Relaxed structures: Fm-3m SnF3(110) on F-43m TbNiSb(110)

1 cell of SnF3(110) on 2 of TbNiSb(110), with [1-10] along [001]; the film is strained by +2.9% and +2.9% in the plane and −3.2% along its normal. The learned potential PET-MAD placed the film on the substrate, for up to three pairs of terminations. DFT then relaxed up to 6 Å on each side of the interface, with the rest of the substrate held and the rest of the film rigid, and the same atoms of each slab alone.

The interface (36 F, 20 Ni, 20 Sb, 12 Sn and 20 Tb atoms), relaxed in r2SCAN+rVV10:
108
Lattice="0 6.3159 0 -8.932 0 0 0 0 51.2" pbc="T T F"
Sb -6.699 0.065 6.577
Sb -2.233 0.065 6.577
Tb -6.702 3.202 6.637
Tb -2.236 3.202 6.637
Ni -4.47 1.513 6.828
Ni -0.004 1.513 6.828
Sb -4.468 3.17 8.862
Sb -0.002 3.17 8.862
Ni -6.699 4.714 8.878
Ni -2.233 4.714 8.878
Tb -4.466 6.309 8.885
Tb 0.001 6.309 8.885
Sb -6.699 0 11.11
Sb -2.233 0 11.11
Ni -4.466 1.579 11.11
Ni 0 1.579 11.11
Tb -6.699 3.158 11.11
Tb -2.233 3.158 11.11
Tb -4.466 0 13.343
Tb 0 0 13.343
Sb -4.466 3.158 13.343
Sb 0 3.158 13.343
Ni -6.699 4.737 13.343
Ni -2.233 4.737 13.343
Sb -6.699 0 15.576
Sb -2.233 0 15.576
Ni -4.466 1.579 15.576
Ni 0 1.579 15.576
Tb -6.699 3.158 15.576
Tb -2.233 3.158 15.576
Tb -4.466 0 17.809
Tb 0 0 17.809
Sb -4.466 3.158 17.809
Sb 0 3.158 17.809
Ni -6.699 4.737 17.809
Ni -2.233 4.737 17.809
Sb -6.699 0 20.042
Sb -2.233 0 20.042
Ni -4.466 1.579 20.042
Ni 0 1.579 20.042
Tb -6.699 3.158 20.042
Tb -2.233 3.158 20.042
Sb -4.461 3.148 22.248
Sb -0.002 3.147 22.251
Ni -6.696 4.748 22.251
Ni -2.235 4.739 22.285
Tb -4.464 6.308 22.294
Tb -0.003 6.306 22.295
Sb -6.692 0.024 24.519
Ni -4.461 1.542 24.536
Ni 0 1.549 24.514
Tb -2.238 3.096 24.458
Tb -6.69 3.154 24.45
Sb -2.241 6.292 24.562
Sb -8.876 3.36 26.585
Sb -4.526 3.403 26.613
Ni -2.212 4.593 26.587
Ni -6.678 4.746 26.649
Tb -0.009 0.285 27.18
Tb -4.389 0.341 27.302
F -6.637 0.349 27.691
F -2.161 0.692 27.747
Sn -2.431 4.208 29.063
F -8.757 5.717 29.133
Sn -7.226 4.016 29.204
F -4.09 5.596 29.176
F -2.912 2.548 30.074
F -5.758 2.059 30.215
F -6.306 5.669 30.49
F -2.085 5.082 30.847
F -8.124 1.158 31.53
Sn -1.981 0.847 31.744
Sn -6.199 0.912 31.742
F -4.189 0.719 32.024
F -6.278 2.335 33.145
F -6.339 5.855 33.144
F -1.873 2.699 33.304
F -1.81 5.496 33.31
F -8.786 4.132 34.714
Sn -6.306 4.095 34.711
F -3.827 4.061 34.706
Sn -1.84 4.095 34.711
F -1.873 2.697 36.115
F -1.812 5.493 36.115
F -6.276 2.338 36.281
F -6.339 5.857 36.275
F -8.293 0.904 37.677
Sn -6.306 0.937 37.682
Sn -1.84 0.937 37.681
F -4.32 0.974 37.684
F -6.278 2.335 39.086
F -6.339 5.855 39.085
F -1.873 2.699 39.245
F -1.81 5.496 39.251
Sn -6.356 4.094 40.721
F -3.877 4.126 40.69
Sn -1.916 4.097 40.657
F -8.914 4.072 40.883
F -2.01 2.481 41.898
F -1.975 5.718 41.896
F -6.157 2.44 42.302
F -6.18 5.775 42.276
F -8.881 0.96 43.03
F -3.876 0.921 43.051
Sn -1.861 0.939 43.367
Sn -5.978 0.935 43.675
F -2.013 2.387 44.598
F -1.982 5.804 44.597

The strained slab of Fm-3m SnF3(110) alone (36 F and 12 Sn atoms), relaxed in r2SCAN+rVV10:
48
Lattice="0 6.3159 0 -8.932 0 0 0 0 30.24" pbc="T T F"
F -5.634 2.678 7.026
F -5.648 5.516 6.999
F -8.147 4.093 7.423
Sn -1.352 4.095 7.581
Sn -6.233 4.104 8.136
F -1.194 2.619 8.987
F -1.185 5.571 8.986
F -7.15 5.685 9.243
F -7.142 2.534 9.261
F -4.866 4.116 9.483
F -4.875 0.93 9.814
Sn -6.68 0.943 10.448
Sn -1.927 0.935 10.398
F -8.648 0.958 10.837
F -6.327 2.335 11.805
F -6.387 5.854 11.804
F -1.921 2.699 11.964
F -1.858 5.495 11.97
F -8.834 4.131 13.373
Sn -6.354 4.094 13.371
F -3.876 4.061 13.366
Sn -1.889 4.094 13.371
F -1.921 2.696 14.775
F -1.861 5.492 14.775
F -6.324 2.337 14.94
F -6.387 5.857 14.935
F -8.341 0.903 16.337
Sn -6.354 0.936 16.342
Sn -1.888 0.936 16.341
F -4.368 0.973 16.344
F -6.327 2.335 17.746
F -6.387 5.854 17.745
F -1.921 2.699 17.905
F -1.858 5.495 17.911
Sn -1.965 4.096 19.316
Sn -6.404 4.093 19.381
F -3.925 4.125 19.35
F -0.031 4.072 19.543
F -2.058 2.481 20.558
F -2.023 5.718 20.556
F -6.228 5.774 20.935
F -6.206 2.439 20.962
F -3.925 0.92 21.711
F -8.929 0.959 21.69
Sn -1.91 0.938 22.026
Sn -6.026 0.934 22.335
F -2.062 2.386 23.258
F -2.03 5.803 23.257
